Relaxed surfaces of Nd2O3 (P-3m1)

Miller indices refer to the conventional cell with roughly a = 3.9 Å, c = 6.0 Å. A slab's termination, or an adsorbate's site, needn't be the most stable one. Unless it was free, the lattice is the bulk crystal's, which may come from another functional.

A (01-11) slab (14 Nd and 21 O atoms), relaxed in r2SCAN with the first 11 atoms held:
35
Lattice="3.8506 0 0 -1.9253 6.8905 0 0 0 34.8504" pbc="T T F"
O 0 3.228 14.507
Nd 1.925 5.073 14.757
O 0 6.175 15.418
O 1.925 1.895 16.515
Nd 0 2.996 17.176
O 1.925 4.842 17.425
Nd 0 6.687 17.675
O 0 0.898 18.336
O 0 3.508 19.433
Nd 1.925 4.61 20.094
O 0 6.455 20.343
O 1.925 3.851 7.795
Nd 0 4.936 8.442
O 0 0.1 8.83
Nd 1.925 1.829 8.979
O 0 2.935 9.626
O 0 5.492 10.67
Nd 1.925 6.624 11.3
O 1.925 1.599 11.505
Nd 0 3.434 11.862
O 1.925 4.532 12.519
O 0 0.293 13.582
Nd 1.925 1.376 14.262
Nd 0 1.416 20.589
O 1.925 2.499 21.268
O 1.925 5.151 22.332
Nd 0 6.249 22.988
O 0 1.194 23.345
Nd 1.925 3.059 23.551
O 0 4.191 24.181
O 0 6.748 25.224
Nd 0 0.964 25.871
O 1.925 2.692 26.021
Nd 0 4.747 26.409
O 1.925 5.832 27.056
